Relaxed point defects in Hf3BN2 (Immm)

Each is one defect in a periodic cell, named by the atoms that it adds and removes. Nearby atoms may have rearranged, and its site needn't be the most stable one. Unless it was free, the lattice is the bulk crystal's, which may come from another functional.

One interstitial Co atom (B12CoHf36N24), relaxed in LDA with the lattice free:
73
Lattice="0 9.1635 -0.0389 0 -4.5406 -9.7142 -9.7095 4.5818 -0.0195" pbc="T T T"
N -8.038 0.099 -8.221
Hf -8.034 2.449 -8.159
N -4.85 4.641 -8.159
N -8.084 4.666 -8.159
N -1.683 4.681 -8.241
Hf -1.686 -2.133 -8.14
N -4.871 0.06 -8.14
N -1.636 0.084 -8.14
Hf -4.851 2.346 -8.094
Hf -1.61 2.34 -8.076
Hf -8.111 6.922 -8.096
Hf -4.87 6.927 -8.113
Hf -0.006 5.038 -7.002
Hf -6.443 4.607 -6.555
Hf -3.238 4.635 -6.569
N -0.006 -2.131 -6.464
Hf -3.278 0.025 -6.535
Hf -0.006 0.039 -6.532
Hf -6.482 0.053 -6.55
N -0.006 2.133 -6.489
N -6.469 2.336 -6.509
N -3.252 2.322 -6.489
N -6.469 6.904 -6.509
N -3.252 6.918 -6.529
Co -0.006 3.622 -5.466
B -4.88 0.027 -4.884
B -1.647 -0.014 -4.867
Hf -8.092 2.316 -4.881
Hf -4.903 2.309 -4.89
B -8.074 4.568 -4.887
B -4.841 4.609 -4.904
B -1.591 4.576 -4.897
Hf -4.818 6.891 -4.91
Hf -1.628 6.898 -4.901
B -8.13 9.158 -4.916
Hf -1.817 2.204 -4.816
Hf -7.904 6.785 -4.835
N -6.492 2.308 -3.276
N -3.281 2.3 -3.255
N -6.44 6.881 -3.274
N -3.229 6.89 -3.296
N -0.006 6.881 -3.308
Hf -6.483 9.197 -3.258
Hf -0.006 0.034 -3.217
N -0.006 2.274 -3.237
Hf -6.451 4.575 -3.22
Hf -3.238 4.615 -3.239
Hf -3.269 9.157 -3.239
Hf -0.006 4.603 -3.129
Hf -4.872 2.313 -1.689
Hf -1.634 2.318 -1.671
Hf -8.087 6.9 -1.69
Hf -4.849 6.894 -1.709
Hf -1.624 6.899 -1.693
N -4.876 9.184 -1.662
Hf -8.097 11.481 -1.712
N -1.635 0.024 -1.629
N -8.085 4.606 -1.648
N -4.845 4.602 -1.642
N -1.635 4.613 -1.619
N -8.086 9.195 -1.639
Hf -0.006 0.028 -0.119
B -6.456 6.905 -0.056
Hf -6.463 9.197 -0.064
Hf -3.253 9.191 -0.056
B -6.494 11.478 -0.051
B -3.265 2.324 -0.036
B -0.006 2.331 -0.026
Hf -6.468 4.609 -0.037
Hf -3.258 4.615 -0.044
Hf -0.006 4.621 -0.031
B -3.227 6.896 -0.032
B -0.006 6.911 -0.029
